CaZnPCl (Pmm2)

This crystal was built from CaHgPBr (Pmm2; itself a randomly generated crystal) by replacing Br by Cl, then replacing Hg by Zn.

GPAW relaxed the cell in PBE+D3(BJ), with GPAW's PBE PAW data sets, plane waves to 550 eV, Gaussian smearing of 0.1 eV, D3(BJ) dispersion. That geometry also served for the hybrid PBE0 (VASP).

Computing times, on virtual CPUs of a shared server
Method | k-points | One run
PBE+D3(BJ) (GPAW) | 9×8×8 | 1.8 min on 2 CPUs
PBE0 (VASP) | 5×4×4 | not given
One run is the wall time to compute the 4-atom cell from scratch, at fixed geometry with those k-points, plus any analysis of its bands, orbitals and charges, which differs between methods.

The cell's proportions changed by 45% as it relaxed. A machine-learned potential finds that this structure, once disturbed, distorts and gains at least 138 meV per atom. The PBE0 k-mesh misses a band edge, which was reached by a step of 0.43 eV along the PBE+D3(BJ) bands. The formation energy's elemental references include orthorhombic P.

{"space_group": "Pmm2 (No. 25)", "abc_angstrom": [4.028, 5.639, 4.062], "angles": [90, 90, 90], "sites": [["P", "1c", 0.5, 0, 0.2314], ["Ca", "1d", 0.5, 0.5, 0.2702], ["Cl", "1b", 0, 0.5, 0.7733], ["Zn", "1a", 0, 0, 0.489]]}

Ca has 4 Cl at 2.85 to 2.87 and 2 P at 2.82 Å.

Band gap (eV): PBE+D3(BJ) gives 0.00, PBE0 gives 1.28
Formation energy (eV/atom): PBE+D3(BJ) gives −1.032
Volume per atom (Å³): PBE+D3(BJ) gives 23.06
Highest TO phonon at Γ (cm⁻¹): PBE+D3(BJ) gives 383

It has no band gap in PBE+D3(BJ).

At 0 K, PBE+D3(BJ) finds no imaginary vibration at the zone centre.